Relaxed point defects in ScVO4 (I41/a)

Each is one defect in a periodic cell, named by the atoms that it adds and removes. Nearby atoms may have rearranged, and its site needn't be the most stable one. Unless it was free, the lattice is the bulk crystal's, which may come from another functional.

One O vacancy (O71Sc18V18, net moment 2 μB), relaxed in r2SCAN+rVV10:
107
Lattice="0 0 10.5709 7.2615 7.2615 -5.2855 -7.2615 7.2615 5.2855" pbc="T T T"
O 4.089 4.795 -2.247
O 5.676 7.127 -2.188
O 4.008 9.693 -2.189
Sc 2.493 5.991 -1.38
V 4.802 8.385 -1.378
Sc 2.396 10.836 -1.293
O 1.295 4.365 -0.428
O 3.601 7.623 -0.439
O 1.311 9.253 -0.406
O 3.658 5.181 0.34
O 1.266 1.946 0.444
O 1.271 11.663 0.443
O 6.159 6.762 0.485
O 3.573 10.086 0.485
O 1.352 6.733 0.555
V -0.34 6.637 0.712
Sc 2.511 3.546 1.193
V 0 1.17 1.322
V 4.817 6.052 1.3
Sc 2.39 8.483 1.324
V -0.019 10.841 1.279
O -0.862 7.397 2.122
O -0.798 2.417 2.225
O 4.031 7.31 2.162
O 0.747 9.629 2.226
O -0.746 12.106 2.178
O 2.937 4.854 2.914
O 1.574 2.554 3.058
O -1.527 4.736 3.079
O -3.237 7.277 3.065
O 1.57 7.308 3.109
O 6.462 7.272 3.118
O -1.681 9.602 3.122
O 3.183 9.624 3.105
O 1.661 12.111 3.138
V -2.419 5.987 3.902
V 2.326 6.049 3.974
Sc -4.861 8.412 3.952
Sc -0.008 8.441 4.014
Sc 4.808 8.453 4.008
V -2.404 10.865 4.006
V 2.422 10.859 4.033
Sc 0.024 13.264 3.963
Sc -0.123 3.471 4.076
O 1.036 5.163 4.73
O -3.657 5.224 4.814
O -5.983 6.797 4.826
O -1.208 6.793 4.8
O 3.652 6.824 4.824
O -3.703 10.026 4.821
O -1.091 11.628 4.835
O -1.237 1.893 4.869
O 1.192 10.021 4.934
O 3.603 4.404 5.637
O -3.677 7.641 5.748
O 1.08 7.551 5.712
O 6.02 7.619 5.74
O -1.205 9.23 5.738
O 1.221 12.493 5.726
O 1.074 2.773 5.751
O -1.187 4.343 5.765
O 3.752 9.255 5.755
V 2.378 3.579 6.542
V 2.422 8.386 6.541
Sc -0.035 1.148 6.646
Sc -4.84 6.007 6.586
Sc -0.002 5.99 6.589
Sc 4.824 6.009 6.599
V -2.439 8.433 6.633
V -2.439 3.58 6.66
Sc -0.037 10.866 6.657
O 1.628 4.811 7.444
O -1.653 2.314 7.526
O -3.212 4.902 7.476
O 3.296 7.121 7.49
O -6.438 7.193 7.48
O -1.581 7.202 7.489
O -3.279 9.708 7.483
O -1.738 12.057 7.513
O 1.438 9.571 7.59
O -4.036 7.209 8.339
O 0.765 2.315 8.403
O -0.801 4.836 8.403
O 0.856 7.032 8.367
O -0.916 9.815 8.368
O 0.768 12.038 8.352
V 0.239 8.575 8.893
Sc -2.47 6.002 9.188
V -4.888 8.486 9.155
Sc -2.459 10.865 9.238
V 0.007 3.588 9.286
V -0.014 13.272 9.266
O -3.528 4.39 10.124
O -1.151 7.598 10.071
O -6.094 7.683 10.061
O -3.655 9.231 10.107
O -1.271 12.461 10.129
O -1.235 2.786 10.165
O -3.535 6.799 11.009
O -1.344 10.059 11.042
O -1.173 5.176 11.064
Sc -2.411 3.573 11.913
V -4.8 6.02 11.898
Sc -2.549 8.532 11.908
O -5.632 7.291 12.728
O -4.112 9.607 12.747
O -4.027 4.748 12.783
